Relaxed structures from a DFT study of CH3NCH adsorbed on Si-terminated Mo3Si(110)

They can include metastable forms and reference structures, such as a clean host or a free molecule. Learned potentials proposed many of the starting structures, and made any amorphous part.

A slab (C2H4Mo48NSi24), relaxed in rev-vdW-DF2 with the first 32 atoms held:
79
Lattice="11.9807 0 0 -3.9936 11.2955 0 0 0 22.5" pbc="T T F"
Si 5.99 0 6
Si 9.984 1.412 6
Si 1.997 2.824 6
Si 5.99 4.236 6
Si -1.997 5.648 6
Si 1.997 7.06 6
Si 5.99 8.472 6
Si -1.997 9.884 6
Mo 0.499 0.706 6.865
Mo 3.494 0.706 6.865
Mo -0.499 3.53 6.865
Mo 8.486 3.53 6.865
Mo 4.493 6.354 6.865
Mo 7.488 6.354 6.865
Mo 0.499 9.178 6.865
Mo 3.494 9.178 6.865
Mo 7.987 0.706 7.729
Mo 5.99 2.118 7.729
Mo 3.994 3.53 7.729
Mo 1.997 4.942 7.729
Mo 0 6.354 7.729
Mo -1.997 7.766 7.729
Mo 7.987 9.178 7.729
Mo 5.99 10.589 7.729
Mo 1.498 2.118 8.594
Mo 10.483 2.118 8.594
Mo 6.489 4.942 8.594
Mo 9.485 4.942 8.594
Mo 2.496 7.766 8.594
Mo 5.491 7.766 8.594
Mo -1.498 10.589 8.594
Mo 1.498 10.589 8.594
Si 3.988 1.394 9.441
Si 8.004 2.833 9.439
Si -0.002 4.233 9.427
Si 3.994 5.66 9.425
Si 7.98 7.051 9.438
Si 0.011 8.491 9.443
Si 3.988 9.879 9.417
Si 0.004 0.014 9.454
Mo 6.56 0.774 10.316
Mo 5.43 3.44 10.315
Mo 2.56 3.613 10.318
Mo 1.441 6.273 10.323
Mo -1.433 6.442 10.316
Mo -2.57 9.113 10.322
Mo 6.538 9.261 10.309
Mo 9.435 0.619 10.363
Mo 0.013 2.138 11.132
Mo 5.974 6.322 11.137
Mo 2 0.712 11.172
Mo 10.003 3.576 11.156
Mo 7.987 4.946 11.156
Mo 3.991 7.765 11.164
Mo 2.003 9.186 11.175
Mo -0.001 10.589 11.17
Mo 4.453 2.055 12.11
Mo 7.532 2.203 12.084
Mo 0.451 4.886 12.11
Mo 3.539 5.008 12.099
Mo 8.445 7.698 12.101
Mo -0.453 7.849 12.102
Mo 4.45 10.435 12.171
Mo 7.528 10.683 12.165
Si 6.076 8.46 12.64
Si 6.052 0.077 12.702
Si 9.937 1.52 12.679
Si 2.037 2.892 12.69
Si 5.942 4.169 12.689
Si -1.948 5.739 12.695
Si 1.946 6.998 12.692
Si -2.06 9.836 12.707
C 5.699 10.516 13.877
N 10.548 0.338 13.957
H 5.705 9.916 14.804
H 0.051 1.431 14.959
C 11.286 0.657 15.186
H 7.807 11.052 15.552
H 10.594 1.031 15.958

A slab (C2H4Mo48NSi24), relaxed in rev-vdW-DF2 with the first 32 atoms held:
79
Lattice="11.9807 0 0 -3.9936 11.2955 0 0 0 22.5" pbc="T T F"
Si 5.99 0 6
Si 9.984 1.412 6
Si 1.997 2.824 6
Si 5.99 4.236 6
Si -1.997 5.648 6
Si 1.997 7.06 6
Si 5.99 8.472 6
Si -1.997 9.884 6
Mo 0.499 0.706 6.865
Mo 3.494 0.706 6.865
Mo -0.499 3.53 6.865
Mo 8.486 3.53 6.865
Mo 4.493 6.354 6.865
Mo 7.488 6.354 6.865
Mo 0.499 9.178 6.865
Mo 3.494 9.178 6.865
Mo 7.987 0.706 7.729
Mo 5.99 2.118 7.729
Mo 3.994 3.53 7.729
Mo 1.997 4.942 7.729
Mo 0 6.354 7.729
Mo -1.997 7.766 7.729
Mo 7.987 9.178 7.729
Mo 5.99 10.589 7.729
Mo 1.498 2.118 8.594
Mo 10.483 2.118 8.594
Mo 6.489 4.942 8.594
Mo 9.485 4.942 8.594
Mo 2.496 7.766 8.594
Mo 5.491 7.766 8.594
Mo -1.498 10.589 8.594
Mo 1.498 10.589 8.594
Si 0.014 0.021 9.447
Si 3.985 1.407 9.422
Si 7.99 2.841 9.419
Si -0.007 4.223 9.438
Si 4.009 5.657 9.428
Si 7.986 7.047 9.438
Si 0.002 8.486 9.429
Si 3.987 9.879 9.433
Mo 9.411 0.641 10.321
Mo 6.527 0.797 10.312
Mo 2.559 3.596 10.309
Mo 1.429 6.272 10.313
Mo -1.443 6.439 10.319
Mo -2.551 9.101 10.323
Mo 6.556 9.267 10.313
Mo 5.434 3.438 10.367
Mo 3.993 7.781 11.149
Mo 1.987 9.162 11.14
Mo 2.023 0.73 11.183
Mo 0.004 2.123 11.162
Mo 9.994 3.536 11.168
Mo 7.98 4.934 11.176
Mo 6 6.383 11.158
Mo 0.007 10.601 11.163
Mo 3.517 5.062 12.035
Mo 7.574 2.218 12.117
Mo 0.461 4.884 12.11
Mo 8.444 7.709 12.108
Mo -0.457 7.838 12.105
Mo 4.449 10.514 12.099
Mo 7.536 10.661 12.107
Mo 4.487 2.044 12.248
Si 6.075 0.007 12.673
Si 9.952 1.349 12.699
Si 2.046 2.909 12.698
Si 5.919 4.279 12.714
Si -1.946 5.723 12.693
Si 1.938 7.014 12.685
Si 6.046 8.556 12.691
Si -2.035 9.833 12.691
C 6.376 1.942 13.859
N 5.418 2.982 14
H 6.531 1.363 14.784
H 3.985 3.984 15.167
C 4.75 3.206 15.291
H 4.265 2.277 15.628
H 5.489 3.529 16.041

A slab (C2H4Mo48NSi24), relaxed in rev-vdW-DF2 with the first 32 atoms held:
79
Lattice="11.9807 0 0 -3.9936 11.2955 0 0 0 22.5" pbc="T T F"
Si 5.99 0 6
Si 9.984 1.412 6
Si 1.997 2.824 6
Si 5.99 4.236 6
Si -1.997 5.648 6
Si 1.997 7.06 6
Si 5.99 8.472 6
Si -1.997 9.884 6
Mo 0.499 0.706 6.865
Mo 3.494 0.706 6.865
Mo -0.499 3.53 6.865
Mo 8.486 3.53 6.865
Mo 4.493 6.354 6.865
Mo 7.488 6.354 6.865
Mo 0.499 9.178 6.865
Mo 3.494 9.178 6.865
Mo 7.987 0.706 7.729
Mo 5.99 2.118 7.729
Mo 3.994 3.53 7.729
Mo 1.997 4.942 7.729
Mo 0 6.354 7.729
Mo -1.997 7.766 7.729
Mo 7.987 9.178 7.729
Mo 5.99 10.589 7.729
Mo 1.498 2.118 8.594
Mo 10.483 2.118 8.594
Mo 6.489 4.942 8.594
Mo 9.485 4.942 8.594
Mo 2.496 7.766 8.594
Mo 5.491 7.766 8.594
Mo -1.498 10.589 8.594
Mo 1.498 10.589 8.594
Si 0.011 0.01 9.439
Si 3.989 1.407 9.406
Si 7.986 2.826 9.421
Si -0.009 4.228 9.441
Si 4.009 5.66 9.444
Si 7.981 7.047 9.436
Si 0.009 8.486 9.439
Si 3.981 9.876 9.444
Mo 9.426 0.631 10.314
Mo 6.548 0.782 10.344
Mo 2.553 3.61 10.31
Mo 1.439 6.279 10.32
Mo -1.436 6.44 10.319
Mo -2.557 9.092 10.319
Mo 6.549 9.258 10.32
Mo 5.43 3.451 10.351
Mo 1.997 0.705 11.162
Mo 0 2.121 11.152
Mo 9.983 3.533 11.157
Mo 7.979 4.953 11.152
Mo 6.001 6.373 11.176
Mo 3.993 7.77 11.166
Mo 1.988 9.167 11.179
Mo 0.006 10.581 11.154
Mo 4.373 1.932 12.092
Mo 7.626 2.309 12.069
Mo 0.456 4.88 12.105
Mo 3.543 5.003 12.104
Mo 8.44 7.705 12.111
Mo -0.452 7.832 12.111
Mo 4.452 10.53 12.104
Mo 7.531 10.657 12.104
Si 6.073 0.076 12.749
Si 9.953 1.352 12.695
Si 2.035 2.893 12.693
Si 5.92 4.19 12.745
Si -1.953 5.716 12.684
Si 1.957 6.982 12.697
Si 6.032 8.555 12.696
Si -2.041 9.819 12.685
C 5.532 1.714 13.862
N 6.534 2.771 13.901
H 5.146 1.43 14.855
H 7.922 3.852 15.053
C 7.209 3.025 15.181
H 7.755 2.121 15.493
H 6.474 3.296 15.957

A slab (C2H4Mo48NSi24), relaxed in rev-vdW-DF2 with the first 32 atoms held:
79
Lattice="11.9807 0 0 -3.9936 11.2955 0 0 0 22.5" pbc="T T F"
Si 5.99 0 6
Si 9.984 1.412 6
Si 1.997 2.824 6
Si 5.99 4.236 6
Si -1.997 5.648 6
Si 1.997 7.06 6
Si 5.99 8.472 6
Si -1.997 9.884 6
Mo 0.499 0.706 6.865
Mo 3.494 0.706 6.865
Mo -0.499 3.53 6.865
Mo 8.486 3.53 6.865
Mo 4.493 6.354 6.865
Mo 7.488 6.354 6.865
Mo 0.499 9.178 6.865
Mo 3.494 9.178 6.865
Mo 7.987 0.706 7.729
Mo 5.99 2.118 7.729
Mo 3.994 3.53 7.729
Mo 1.997 4.942 7.729
Mo 0 6.354 7.729
Mo -1.997 7.766 7.729
Mo 7.987 9.178 7.729
Mo 5.99 10.589 7.729
Mo 1.498 2.118 8.594
Mo 10.483 2.118 8.594
Mo 6.489 4.942 8.594
Mo 9.485 4.942 8.594
Mo 2.496 7.766 8.594
Mo 5.491 7.766 8.594
Mo -1.498 10.589 8.594
Mo 1.498 10.589 8.594
Si 0.006 0.001 9.433
Si 3.991 1.408 9.423
Si 8.001 2.839 9.443
Si -0.014 4.22 9.442
Si 4.005 5.65 9.424
Si 7.986 7.059 9.418
Si -0.003 8.49 9.441
Si 3.992 9.872 9.441
Mo 9.444 0.615 10.313
Mo 6.557 0.792 10.315
Mo 5.436 3.445 10.318
Mo 2.555 3.616 10.315
Mo 1.428 6.265 10.311
Mo -1.465 6.44 10.318
Mo 6.564 9.251 10.342
Mo -2.568 9.092 10.378
Mo 2.018 0.719 11.14
Mo 3.963 7.738 11.13
Mo 0.035 10.626 11.143
Mo 0.003 2.107 11.175
Mo 9.984 3.52 11.159
Mo 7.995 4.95 11.171
Mo 5.985 6.351 11.151
Mo 1.999 9.183 11.159
Mo 4.453 2.058 12.11
Mo 7.547 2.184 12.104
Mo 0.454 4.883 12.105
Mo 3.54 5.01 12.099
Mo -0.446 7.842 12.085
Mo 4.459 10.525 12.112
Mo 8.323 7.609 12.184
Mo 7.649 10.7 12.159
Si 6.057 0.073 12.692
Si 9.953 1.327 12.702
Si 2.048 2.886 12.685
Si 5.946 4.173 12.685
Si -1.935 5.711 12.7
Si 1.946 6.997 12.684
Si 5.909 8.527 12.666
Si -1.907 9.879 12.721
C 8.494 9.804 13.973
N 8.182 8.46 14.057
H -3.38 10.348 14.928
H 7.577 6.849 15.253
C 8.132 7.793 15.345
H 9.162 7.56 15.676
H 7.647 8.432 16.102

A slab (C2H4Mo48NSi24), relaxed in rev-vdW-DF2 with the first 32 atoms held:
79
Lattice="11.9807 0 0 -3.9936 11.2955 0 0 0 22.5" pbc="T T F"
Si 5.99 0 6
Si 9.984 1.412 6
Si 1.997 2.824 6
Si 5.99 4.236 6
Si -1.997 5.648 6
Si 1.997 7.06 6
Si 5.99 8.472 6
Si -1.997 9.884 6
Mo 0.499 0.706 6.865
Mo 3.494 0.706 6.865
Mo -0.499 3.53 6.865
Mo 8.486 3.53 6.865
Mo 4.493 6.354 6.865
Mo 7.488 6.354 6.865
Mo 0.499 9.178 6.865
Mo 3.494 9.178 6.865
Mo 7.987 0.706 7.729
Mo 5.99 2.118 7.729
Mo 3.994 3.53 7.729
Mo 1.997 4.942 7.729
Mo 0 6.354 7.729
Mo -1.997 7.766 7.729
Mo 7.987 9.178 7.729
Mo 5.99 10.589 7.729
Mo 1.498 2.118 8.594
Mo 10.483 2.118 8.594
Mo 6.489 4.942 8.594
Mo 9.485 4.942 8.594
Mo 2.496 7.766 8.594
Mo 5.491 7.766 8.594
Mo -1.498 10.589 8.594
Mo 1.498 10.589 8.594
Si 0.014 0.014 9.437
Si 3.994 1.413 9.421
Si 7.984 2.848 9.435
Si -0.007 4.228 9.435
Si 4.017 5.653 9.435
Si 7.979 7.049 9.438
Si 0.008 8.49 9.437
Si 3.988 9.874 9.435
Mo 9.425 0.621 10.313
Mo 6.536 0.786 10.309
Mo 2.556 3.601 10.309
Mo 1.438 6.269 10.313
Mo -1.439 6.443 10.317
Mo -2.554 9.096 10.324
Mo 6.554 9.263 10.317
Mo 5.416 3.424 10.395
Mo 0 2.119 11.149
Mo 1.998 9.178 11.149
Mo 2.007 0.717 11.167
Mo 9.997 3.54 11.158
Mo 8.004 4.955 11.16
Mo 5.997 6.374 11.16
Mo 3.999 7.782 11.158
Mo 0.007 10.603 11.167
Mo 7.583 2.185 12.039
Mo 3.525 5.054 12.039
Mo 0.461 4.893 12.114
Mo 8.443 7.704 12.113
Mo -0.453 7.841 12.103
Mo 4.46 10.537 12.114
Mo 7.543 10.658 12.103
Mo 4.362 1.933 12.234
Si 6.076 0.043 12.685
Si 9.958 1.349 12.683
Si 2.009 2.919 12.686
Si 6.012 4.267 12.697
Si -1.939 5.724 12.692
Si 1.946 7.014 12.683
Si 6.043 8.551 12.692
Si -2.04 9.823 12.691
N 4.752 2.482 14.277
C 5.505 3.546 14.374
H 4.62 0.737 15.425
H 3.158 1.753 15.421
C 4.26 1.779 15.447
H 5.776 3.928 15.373
H 4.598 2.269 16.373
